Relaxed structures from a DFT study of these cases:
- an O vacancy near the interface of amorphous Al2O3 on amorphous InGaZnO4
- an O vacancy with added 2 H near the interface of amorphous Al2O3 on amorphous InGaZnO4

They can include metastable forms and reference structures, such as a clean host or a free molecule. Learned potentials proposed many of the starting structures, and made any amorphous part.

A periodic cell (Al52Ga20H2In20O157Zn20, charge +2), relaxed in r2SCAN:
271
Lattice="11 0 0 0 11 0 0 0 25.6374" pbc="T T T"
Ga 8.396 3.691 0.155
O 7.604 9.48 0.237
O 0.203 9.843 0.343
In 2.674 3.939 0.479
O 5.838 7.144 0.636
Zn 6.847 0.183 0.672
Zn 3.714 0.465 0.71
O 1.405 7.595 0.88
O 8.979 5.325 0.954
In 10.948 6.003 1.01
Ga 5.776 5.244 1.072
In 3.749 7.505 1.06
O 5.805 3.181 1.163
In 9.392 9.072 1.175
O 3.911 5.395 1.287
O 9.143 2.68 1.526
O 3.256 9.673 1.53
O 2.982 2.124 1.556
Zn 0.055 2.848 1.572
O 0.335 0.904 1.749
H 1.253 7.938 1.772
O 5.479 0.294 2.108
Zn 1.631 10.437 2.126
O 0.933 4.449 2.155
O 9.754 7.424 2.489
Ga 5.802 2.048 2.554
O 8.75 10.511 2.609
Zn 8.487 5.722 2.849
O 6.458 5.523 2.854
O 4.424 7.7 3.074
Ga 10.3 0.279 3.197
Ga 2.864 2.028 3.393
Zn 8.825 2.831 3.44
In 4.347 9.852 3.436
O 1.237 6.783 3.543
O 0.372 9.701 3.497
O 7.18 1.898 3.734
O 2.723 0.24 3.806
O 4.603 2.611 3.872
Ga 1.388 4.894 3.912
Ga 10.812 7.896 3.95
Zn 5.055 4.673 3.989
O 9.288 4.52 4.195
O 1.671 2.991 4.335
Zn 3.028 7.103 4.328
In 6.153 7.358 4.302
O 6.146 9.447 4.372
In 7.582 10.922 4.449
O 10.047 1.525 4.469
O 3.249 5.16 4.51
Zn 1.6 10.056 5.047
O 8.003 6.949 5.072
O 3.097 8.863 5.115
O 6.2 4.144 5.502
Ga 5.671 2.368 5.551
Zn 0.059 2.871 5.599
O 10.757 8.057 5.729
O 0.819 4.894 5.766
O 8.962 10.152 5.799
In 8.299 4.993 5.944
O 6.628 0.921 6.068
O 5.083 6.795 6.067
In 2.744 3.977 6.293
O 4.06 2.24 6.529
Zn 0.348 6.481 6.741
In 8.785 8.231 6.714
O 0.993 10.684 6.763
In 3.997 8.29 6.968
In 9.942 0.479 7.062
Zn 2.693 0.871 7.147
O 1.421 2.517 7.133
O 9.681 2.6 7.083
Zn 5.63 5.371 7.375
O 9.478 6.234 7.378
O 4.192 10.368 7.387
O 1.861 7.593 7.575
O 7.423 4.473 7.774
O 7.011 8.785 7.802
In 6.367 10.827 7.815
O 3.953 4.469 7.924
Ga 0.917 9.18 7.885
O 10.181 8.902 8.447
O 8.361 0.396 8.472
In 8.011 2.593 8.541
Ga 4.32 2.712 8.516
O 5.995 1.918 8.626
In 0.214 3.091 8.767
Zn 8.545 5.543 9.012
O 3.264 1.175 9.094
O 4.218 8.283 9.093
O 10.869 1.009 9.223
O 5.903 6.07 9.272
Ga 3.854 10.17 9.301
O 1.952 9.716 9.37
O 9.44 3.857 9.648
Zn 2.276 7.505 9.567
In 6.325 8.112 9.67
O 5.635 10.432 9.93
Zn 1.558 0.525 9.989
O 1.645 3.904 10.005
Ga 9.997 7.943 10.067
O 8.32 7.092 10.201
In 9.315 0.232 10.447
O 4.487 3.402 10.36
Ga 4.708 5.261 10.386
O 0.477 6.92 10.353
Zn 5.956 1.436 10.566
O 7.887 1.79 10.66
O 3.192 6.354 10.793
Ga 2.831 2.998 11.179
O 9.746 9.371 11.252
O 2.089 1.383 11.591
In 1.187 5.331 11.615
In 9.141 3.061 11.712
O 3.427 9.346 11.777
O 5.425 5.901 12.044
Zn 7.52 6.381 11.986
Ga 4.231 7.493 11.973
O 5.933 8.434 11.968
O 5.156 1.237 12.275
O 10.98 3.634 12.303
Zn 5.077 10.319 12.282
O 10.072 1.007 12.36
O 8.127 4.671 12.477
O 2.798 4.176 12.569
Ga 0.847 1.242 12.912
Ga 9.813 8.96 13.061
O 8.319 7.798 13.241
Ga 2.303 9.133 13.261
Zn 4.338 4.847 13.439
O 0.551 8.288 13.369
O 3.244 7.371 13.491
O 0.534 5.614 13.625
Ga 5.958 2.013 13.69
O 7.828 2.199 13.738
Ga 6.695 8.457 13.799
O 1.492 10.757 13.816
O 5.878 3.817 14.027
Al 0.027 3.992 14.104
Al 7.724 4.097 14.094
O 6.271 10.215 14.055
O 0.659 2.308 14.373
O 9.525 10.037 14.528
Al 0.645 7.004 14.606
In 9.335 1.155 14.817
O 9.391 3.813 14.889
O 7.442 5.613 15.066
O 3.077 9.256 15.078
O 5.725 7.626 15.238
O 4.113 5.703 15.326
Al 3.62 7.527 15.305
O 5.345 1.464 15.385
O 10.2 7.287 15.558
Al 1.887 10.459 15.563
O 1.958 6.78 15.716
Al 6.202 10.941 15.668
O 3.038 3.382 15.762
Al 5.804 5.728 15.848
O 0.664 4.251 15.976
Al 2.435 5.046 16.043
Al 8.659 6.521 16.027
Al 9.813 9.025 15.988
Al 1.359 2.504 16.075
O 7.846 0.341 16.228
O 2.2 0.986 16.286
O 8.182 8.284 16.328
Al 4.586 2.784 16.381
O 0.439 9.697 16.357
O 10.495 1.907 16.589
Al 9.777 3.614 16.718
O 5.724 4.134 16.794
O 5.539 9.768 16.798
Al 6.519 8.237 16.938
O 8.945 5.205 17.204
O 8.056 2.857 17.27
O 3.944 7.679 17.267
O 6.651 6.408 17.399
Al 7.277 4.391 17.633
O 2.717 10.18 17.726
Al 7.89 1.189 17.782
O 2.476 5.217 17.817
Al 4.175 9.328 17.82
O 4.262 1.942 17.889
O 1.529 2.599 18.042
Al 2.61 1.052 18.12
Al 0.972 9.592 18.068
Al 2.724 6.878 18.307
O 6.471 0.553 18.648
Al 10.866 1.811 18.617
O 10.318 3.565 18.552
O 1.372 7.953 18.565
O 10.204 9.104 18.6
Al 1.183 4.303 18.699
O 6.769 8.52 18.718
O 0.852 0.222 18.829
O 9.295 0.851 18.791
O 0.167 5.744 19.08
Al 7.242 6.817 19.164
Al 9.48 5.07 19.339
Al 5.084 1.527 19.42
O 7.505 4.761 19.36
O 8.973 6.854 19.401
Al 10.725 7.466 19.352
O 4.564 9.366 19.615
Al 9.483 10.324 19.649
Al 6.39 9.991 19.769
O 3.348 0.899 19.879
O 3.503 6.729 19.898
O 2.012 4.181 20.328
O 0.462 1.942 20.445
O 5.972 2.829 20.378
O 5.986 6.411 20.367
O 7.996 10.181 20.506
Al 0.964 0.223 20.709
Al 4.856 7.777 20.685
Al 6.163 4.646 20.765
O 5.582 0.367 20.901
O 2.062 9.78 20.881
Al 3.748 10.471 20.925
Al 3.003 5.473 21.032
O 9.728 4.774 21.118
O 0.125 7.537 21.088
O 10.439 10.395 21.086
Al 1.388 2.973 21.466
O 6.199 8.792 21.454
O 4.42 4.566 21.638
Al 6.559 1.705 21.691
Al 1.703 8.174 21.8
Al 0.121 5.814 21.932
O 3.654 8.247 21.981
O 1.907 6.301 22.126
Al 7.627 9.556 22.101
O 8.248 2.195 22.192
O 7.198 4.761 22.296
Al 8.8 3.933 22.356
O 0.977 0.5 22.549
O 2.738 2.379 22.538
O 0.575 3.996 22.604
Al 10.631 10.215 22.843
O 3.869 10.879 22.755
Al 4.173 3.338 22.89
O 9.1 9.063 22.967
O 7.117 0.066 23.061
O 5.644 2.356 23.077
Al 2.463 0.775 23.333
O 10.193 6.138 23.389
O 0.852 8.925 23.372
O 5.084 6.412 23.613
Al 4.292 7.919 23.567
Al 8.431 1.273 23.747
Al 6.626 5.703 23.692
Al 5.394 10.816 23.66
Al 9.322 7.518 23.794
O 9.343 3.609 24.101
O 7.634 7.121 24.127
O 9.924 0.393 24.169
O 5.52 9.119 24.17
Al 0.134 3.831 24.255
O 4.11 3.46 24.653
O 3.088 8.203 24.792
O 2.06 0.084 24.95
Al 5.748 2.643 24.995
Al 1.566 9.073 25.015
O 5.182 0.802 25.119
O 7.506 1.89 25.144
O 6.724 4.53 25.069
O 0.59 2.405 25.234
O 1.067 4.977 25.207
Al 6.655 8.191 25.166
H 9.821 7.764 25.412
Al 0.307 0.645 25.463

A periodic cell (Al52Ga20H2In20O157Zn20, charge +2), relaxed in r2SCAN:
271
Lattice="11 0 0 0 11 0 0 0 25.6374" pbc="T T T"
Ga 8.404 3.723 0.149
O 7.58 9.476 0.217
O 0.286 9.696 0.266
In 2.671 3.934 0.515
Zn 6.813 0.181 0.655
O 5.814 7.142 0.661
Zn 3.7 0.463 0.815
O 8.968 5.37 0.948
In 10.95 6.005 1.022
Ga 5.776 5.228 1.091
In 3.734 7.486 1.129
O 5.803 3.171 1.165
In 9.35 9.005 1.177
O 3.922 5.369 1.319
O 9.182 2.718 1.491
O 1.527 7.432 1.479
O 2.965 2.123 1.591
Zn 0.108 2.795 1.576
O 3.314 9.674 1.568
O 0.34 0.838 1.657
Zn 1.461 9.532 1.9
O 5.49 0.297 2.106
O 0.922 4.441 2.191
H 1.497 7.107 2.461
O 9.766 7.406 2.549
Ga 5.839 2.042 2.566
O 8.849 10.444 2.615
O 6.466 5.507 2.867
Zn 8.497 5.692 2.864
Ga 10.429 0.232 3.137
O 4.408 7.664 3.147
Ga 2.891 1.966 3.426
Zn 8.887 2.797 3.414
O 0.439 9.637 3.538
In 4.368 9.839 3.487
O 7.242 1.867 3.705
O 1.218 6.712 3.808
O 4.639 2.606 3.88
O 2.911 0.26 4.036
Zn 5.059 4.648 4.002
Ga 1.364 4.801 3.981
Ga 10.774 7.88 4.047
O 9.3 4.493 4.197
O 1.662 2.918 4.347
In 6.178 7.345 4.308
O 6.222 9.43 4.319
O 10.086 1.467 4.404
In 7.661 10.915 4.448
Zn 3.096 7.024 4.491
O 3.242 5.08 4.558
Zn 1.691 10.098 5.04
O 8.018 6.916 5.094
O 3.115 8.814 5.189
O 6.212 4.118 5.516
Ga 5.672 2.341 5.563
Zn 0.084 2.725 5.627
O 0.802 4.789 5.843
O 10.744 8.034 5.826
In 8.311 4.951 5.95
O 8.962 10.117 5.851
O 6.643 0.896 6.059
O 5.077 6.759 6.062
In 2.74 3.924 6.347
O 4.081 2.214 6.562
Zn 0.342 6.407 6.768
In 8.766 8.191 6.753
O 1.007 10.633 6.77
In 4.03 8.256 7.02
O 9.699 2.502 7.102
In 9.962 0.376 7.165
Zn 2.731 0.807 7.152
O 1.443 2.43 7.166
Zn 5.641 5.323 7.366
O 9.467 6.194 7.405
O 4.22 10.336 7.425
O 1.872 7.511 7.595
O 7.433 4.423 7.779
O 6.981 8.751 7.799
Ga 0.919 9.097 7.836
In 6.37 10.805 7.814
O 3.966 4.441 7.959
O 8.345 0.345 8.528
In 8.021 2.55 8.545
Ga 4.331 2.672 8.534
O 10.184 8.894 8.464
O 6.006 1.882 8.637
In 0.217 3.044 8.775
Zn 8.528 5.512 9.029
O 3.278 1.131 9.123
O 4.232 8.252 9.136
O 10.854 0.97 9.272
O 5.917 6.044 9.262
O 1.953 9.662 9.343
Ga 3.863 10.139 9.344
O 9.442 3.826 9.648
Zn 2.256 7.496 9.586
In 6.337 8.091 9.684
Zn 1.56 0.459 9.984
O 1.643 3.886 9.998
O 5.651 10.404 9.963
Ga 9.993 7.94 10.085
O 8.318 7.081 10.209
O 4.491 3.377 10.371
Ga 4.698 5.241 10.359
O 0.464 6.91 10.374
In 9.294 0.221 10.506
Zn 5.955 1.415 10.575
O 7.881 1.785 10.687
O 3.181 6.329 10.791
Ga 2.827 2.975 11.171
O 9.736 9.359 11.284
O 2.054 1.372 11.573
In 1.189 5.316 11.611
In 9.128 3.074 11.714
O 3.429 9.344 11.753
O 5.411 5.885 12.026
Zn 7.498 6.382 11.991
Ga 4.228 7.476 11.959
O 5.934 8.41 11.982
O 5.14 1.227 12.279
O 10.965 3.641 12.304
Zn 5.093 10.305 12.267
O 10.046 1.008 12.427
O 8.108 4.675 12.479
O 2.788 4.15 12.565
Ga 0.841 1.255 12.915
Ga 9.81 8.944 13.094
Ga 2.306 9.138 13.244
O 8.317 7.78 13.263
Zn 4.324 4.838 13.425
O 0.555 8.293 13.373
O 3.24 7.382 13.48
O 0.552 5.619 13.629
Ga 5.944 2.017 13.684
O 7.812 2.209 13.751
Ga 6.695 8.454 13.806
O 1.496 10.763 13.798
O 5.861 3.819 14.031
O 6.277 10.214 14.046
Al 0.023 4.005 14.102
Al 7.709 4.1 14.097
O 0.679 2.334 14.366
Al 0.648 7.012 14.609
O 9.518 10.018 14.56
In 9.324 1.137 14.792
O 9.386 3.84 14.881
O 7.424 5.617 15.067
O 3.092 9.274 15.062
O 5.715 7.634 15.239
O 4.103 5.714 15.312
Al 3.622 7.542 15.295
O 5.329 1.464 15.378
Al 1.895 10.474 15.537
O 10.207 7.291 15.571
O 1.961 6.801 15.721
Al 6.193 10.946 15.655
O 3.033 3.396 15.753
Al 5.788 5.739 15.846
O 0.658 4.267 15.983
Al 2.433 5.061 16.034
Al 8.659 6.523 16.006
Al 9.819 9.024 16.038
Al 1.358 2.519 16.062
O 7.831 0.351 16.218
O 2.199 0.998 16.271
O 8.175 8.274 16.33
O 0.464 9.701 16.334
Al 4.581 2.795 16.364
O 10.48 1.916 16.566
Al 9.759 3.623 16.703
O 5.707 4.146 16.789
O 5.54 9.777 16.794
Al 6.511 8.241 16.935
O 8.925 5.217 17.2
O 8.036 2.875 17.258
O 3.942 7.698 17.263
O 6.617 6.415 17.407
Al 7.257 4.41 17.625
O 2.729 10.202 17.729
Al 7.873 1.207 17.763
O 2.478 5.233 17.811
Al 4.18 9.342 17.818
O 4.257 1.962 17.878
O 1.52 2.614 18.02
Al 0.986 9.611 18.042
Al 2.609 1.074 18.099
Al 2.716 6.897 18.29
O 10.299 3.571 18.534
O 1.359 7.97 18.547
O 10.175 9.115 18.519
O 6.459 0.574 18.643
Al 10.85 1.823 18.584
Al 1.165 4.319 18.664
O 6.759 8.538 18.716
O 0.841 0.239 18.792
O 9.28 0.86 18.764
O 0.139 5.755 19.025
Al 7.22 6.831 19.159
Al 9.46 5.08 19.318
Al 10.702 7.473 19.298
Al 5.078 1.558 19.41
O 7.482 4.779 19.356
O 8.953 6.869 19.385
O 4.561 9.387 19.618
Al 9.463 10.326 19.602
Al 6.38 10.014 19.759
O 3.334 0.938 19.869
O 3.48 6.768 19.896
O 1.984 4.209 20.302
O 0.449 1.964 20.407
O 5.959 2.854 20.382
O 5.972 6.437 20.377
O 7.989 10.189 20.495
Al 0.967 0.248 20.658
Al 4.839 7.802 20.704
Al 6.152 4.67 20.765
O 2.071 9.799 20.821
O 5.572 0.393 20.894
Al 3.744 10.512 20.901
Al 2.982 5.49 21.01
O 0.109 7.543 21.027
O 10.441 10.408 21.022
O 9.707 4.783 21.104
Al 1.357 3.004 21.437
O 6.175 8.818 21.471
O 4.404 4.601 21.63
Al 6.531 1.733 21.701
Al 1.694 8.184 21.704
Al 0.095 5.839 21.911
O 3.625 8.241 22.008
O 1.88 6.319 22.097
Al 7.609 9.574 22.091
O 8.23 2.19 22.216
O 7.185 4.773 22.302
Al 8.791 3.939 22.36
O 0.967 0.548 22.494
O 2.73 2.44 22.505
O 0.552 4.018 22.593
O 3.841 10.906 22.732
Al 10.609 10.258 22.774
Al 4.163 3.387 22.898
O 9.094 9.088 22.941
O 7.08 0.046 23.087
O 5.625 2.389 23.083
O 0.853 8.982 23.216
Al 2.452 0.853 23.279
O 10.171 6.19 23.362
Al 4.196 7.868 23.613
Al 6.599 5.706 23.703
O 5.038 6.388 23.659
Al 5.343 10.795 23.676
Al 8.408 1.247 23.765
Al 9.273 7.542 23.775
O 9.35 3.638 24.103
O 7.585 7.154 24.109
O 9.932 0.378 24.169
O 5.402 9.1 24.216
Al 0.146 3.828 24.253
O 4.088 3.467 24.663
Al 1.635 9.273 24.744
O 2.946 8.132 24.838
O 2.055 0.088 24.865
Al 5.723 2.629 25.005
O 5.127 0.801 25.119
O 7.488 1.878 25.148
O 6.726 4.541 25.079
O 0.638 2.395 25.193
O 1.058 4.985 25.221
Al 6.594 8.196 25.172
H 9.795 7.744 25.42
Al 0.327 0.637 25.475

A periodic cell (Al52Ga20H2In20O157Zn20, charge +2), relaxed in r2SCAN:
271
Lattice="11 0 0 0 11 0 0 0 25.6374" pbc="T T T"
O 10.389 10.07 0.091
Ga 8.473 3.763 0.166
O 7.525 9.513 0.25
In 2.684 3.992 0.515
Zn 6.828 0.251 0.64
O 5.872 7.177 0.646
O 1.114 8.167 0.794
Zn 3.761 0.506 0.869
O 9.165 5.332 0.987
Ga 5.778 5.279 1.089
In 3.803 7.601 1.078
O 5.79 3.218 1.175
In 0.143 6.21 1.161
O 3.908 5.484 1.29
In 9.134 8.923 1.387
O 9.209 2.637 1.474
O 2.982 2.157 1.582
Zn 0.136 2.793 1.577
O 3.372 9.717 1.588
O 0.465 0.739 1.663
Zn 1.506 9.794 1.928
O 5.527 0.352 2.124
O 1.003 4.408 2.15
Ga 5.867 2.099 2.583
O 9.714 7.38 2.632
O 8.79 10.497 2.714
Zn 8.531 5.646 2.839
O 6.493 5.53 2.859
Ga 10.413 0.253 3.124
O 4.476 7.721 3.102
Ga 2.911 1.997 3.42
Zn 8.905 2.805 3.404
O 1.232 6.723 3.419
O 0.431 9.669 3.535
In 4.406 9.879 3.514
O 7.238 1.931 3.763
O 4.648 2.649 3.883
Ga 1.419 4.841 3.918
O 2.906 0.277 4.007
Zn 5.087 4.694 4.02
Ga 10.886 7.875 3.997
O 9.318 4.487 4.21
Zn 3.03 7.088 4.27
In 6.196 7.367 4.344
O 10.135 1.516 4.376
O 1.716 2.963 4.363
O 6.231 9.459 4.38
O 3.266 5.165 4.515
In 7.669 10.954 4.509
Zn 1.682 10.121 5.038
O 8.023 6.934 5.143
O 3.082 8.799 5.131
O 6.228 4.153 5.527
Ga 5.701 2.375 5.561
Zn 0.096 2.788 5.61
O 0.844 4.873 5.764
O 10.815 8.018 5.772
O 9.012 10.144 5.872
In 8.333 4.971 5.958
O 6.667 0.935 6.098
O 5.12 6.776 6.086
In 2.765 3.967 6.307
O 4.095 2.239 6.543
In 8.819 8.207 6.744
Zn 0.377 6.428 6.783
O 1.038 10.658 6.779
In 3.997 8.244 6.977
Zn 2.742 0.848 7.129
O 1.452 2.495 7.15
O 9.715 2.531 7.094
In 9.993 0.409 7.186
Zn 5.664 5.348 7.385
O 9.515 6.206 7.411
O 4.227 10.334 7.379
O 1.891 7.535 7.603
O 7.457 4.447 7.788
O 7.045 8.773 7.823
In 6.389 10.807 7.827
O 3.975 4.461 7.939
Ga 0.951 9.128 7.856
O 8.365 0.37 8.536
In 8.03 2.566 8.548
Ga 4.338 2.696 8.522
O 10.216 8.902 8.46
O 6.012 1.901 8.641
In 0.234 3.068 8.776
Zn 8.563 5.526 9.033
O 3.285 1.146 9.089
O 4.245 8.261 9.099
O 10.876 0.986 9.269
O 5.935 6.045 9.286
Ga 3.878 10.148 9.292
O 1.978 9.682 9.356
Zn 2.29 7.511 9.598
O 9.458 3.833 9.653
In 6.345 8.094 9.676
O 5.647 10.417 9.947
Zn 1.585 0.483 9.985
O 1.653 3.907 10.007
Ga 10.014 7.951 10.09
O 8.343 7.086 10.214
O 4.494 3.387 10.367
Ga 4.72 5.247 10.386
O 0.492 6.929 10.381
In 9.308 0.232 10.51
Zn 5.959 1.431 10.576
O 7.888 1.794 10.692
O 3.205 6.337 10.799
Ga 2.833 2.993 11.178
O 9.752 9.367 11.29
O 2.074 1.384 11.578
In 1.199 5.333 11.626
In 9.142 3.077 11.719
O 3.436 9.326 11.773
Zn 7.518 6.382 11.993
Ga 4.242 7.476 11.979
O 5.946 8.415 11.976
O 5.428 5.886 12.05
O 5.151 1.224 12.28
O 10.977 3.649 12.306
Zn 5.089 10.304 12.268
O 10.06 1.012 12.421
O 8.112 4.67 12.485
O 2.797 4.163 12.573
Ga 0.854 1.251 12.917
Ga 9.815 8.946 13.104
O 8.324 7.779 13.265
Ga 2.307 9.12 13.252
Zn 4.332 4.84 13.441
O 0.556 8.285 13.39
O 3.242 7.357 13.491
O 0.553 5.619 13.643
Ga 5.949 2.008 13.692
O 7.817 2.199 13.76
Ga 6.701 8.448 13.809
O 1.504 10.755 13.793
O 5.867 3.81 14.037
O 6.276 10.207 14.049
Al 0.029 4.001 14.108
Al 7.714 4.091 14.101
O 0.686 2.33 14.365
Al 0.647 7.007 14.632
O 9.518 10.011 14.576
In 9.323 1.127 14.807
O 9.39 3.833 14.885
O 7.428 5.603 15.075
O 3.094 9.259 15.064
O 5.714 7.62 15.238
O 4.104 5.699 15.327
Al 3.625 7.527 15.303
O 5.328 1.453 15.383
Al 1.9 10.463 15.533
O 10.207 7.281 15.595
O 1.964 6.788 15.739
Al 6.192 10.934 15.659
O 3.033 3.382 15.761
Al 5.791 5.719 15.853
O 0.659 4.256 15.986
Al 2.433 5.046 16.046
Al 8.657 6.512 16.019
Al 1.356 2.508 16.066
Al 9.816 9.015 16.065
O 7.826 0.339 16.229
O 2.195 0.986 16.27
O 8.166 8.263 16.328
O 0.472 9.687 16.323
Al 4.576 2.777 16.375
O 10.482 1.906 16.566
Al 9.763 3.612 16.707
O 5.706 4.125 16.8
O 5.539 9.765 16.795
Al 6.507 8.226 16.937
O 8.927 5.201 17.21
O 8.038 2.86 17.262
O 3.944 7.683 17.268
O 6.62 6.399 17.409
Al 7.257 4.389 17.636
O 2.727 10.186 17.722
Al 7.864 1.195 17.774
O 2.479 5.21 17.822
Al 4.179 9.33 17.817
O 4.242 1.932 17.882
O 1.517 2.598 18.027
Al 0.988 9.596 18.028
Al 2.595 1.052 18.099
Al 2.71 6.88 18.287
O 10.299 3.557 18.541
O 1.354 7.958 18.542
O 10.162 9.1 18.479
Al 10.848 1.812 18.597
O 6.453 0.562 18.661
Al 1.171 4.296 18.688
O 6.762 8.522 18.718
O 0.841 0.226 18.778
O 9.28 0.846 18.762
O 0.149 5.741 19.029
Al 7.224 6.814 19.159
Al 9.465 5.07 19.31
Al 10.704 7.459 19.293
Al 5.049 1.53 19.416
O 7.486 4.76 19.365
O 8.957 6.857 19.376
O 4.561 9.375 19.61
Al 9.46 10.306 19.586
Al 6.381 9.993 19.771
O 3.303 0.903 19.885
O 3.477 6.74 19.89
O 1.98 4.175 20.333
O 0.452 1.943 20.424
O 5.914 2.846 20.368
O 5.962 6.416 20.36
O 7.996 10.19 20.502
Al 0.993 0.224 20.636
Al 4.842 7.787 20.667
Al 6.132 4.656 20.768
O 2.065 9.756 20.819
O 5.541 0.376 20.904
Al 3.733 10.472 20.926
Al 2.978 5.473 21.016
O 0.103 7.533 21.027
O 10.468 10.361 20.982
O 9.725 4.788 21.096
O 6.195 8.804 21.443
Al 1.353 2.968 21.487
O 4.385 4.574 21.649
Al 6.499 1.735 21.68
Al 1.687 8.167 21.721
Al 0.101 5.834 21.905
O 3.647 8.255 21.966
O 8.182 2.256 22.141
O 1.887 6.323 22.098
Al 7.612 9.58 22.103
Al 8.783 3.969 22.335
O 7.179 4.786 22.291
O 1.001 0.477 22.46
O 2.696 2.382 22.604
O 0.572 4.035 22.618
Al 10.626 10.256 22.731
O 3.823 10.878 22.775
Al 4.131 3.36 22.918
O 7.077 0.098 23.048
O 9.097 9.11 22.985
O 5.604 2.373 23.085
O 0.804 8.909 23.282
Al 2.409 0.747 23.363
O 10.186 6.165 23.372
Al 4.293 7.905 23.54
O 5.092 6.41 23.621
Al 8.374 1.356 23.682
Al 6.638 5.717 23.7
Al 5.354 10.848 23.668
Al 9.322 7.542 23.82
O 9.915 0.555 23.925
O 9.334 3.648 24.081
O 7.616 7.165 24.083
O 5.486 9.139 24.148
Al 0.124 3.966 24.281
O 4.118 3.526 24.679
O 3.095 8.131 24.78
Al 1.566 8.981 24.872
O 1.833 10.915 24.927
Al 5.734 2.672 25.014
H 9.713 10.119 25.029
O 5.112 0.833 25.126
O 7.48 1.907 25.129
O 6.777 4.581 25.108
Al 6.628 8.216 25.129
O 0.595 2.467 25.211
O 1.082 5.088 25.261
Al 0.214 0.723 25.425
H 9.668 7.752 25.474
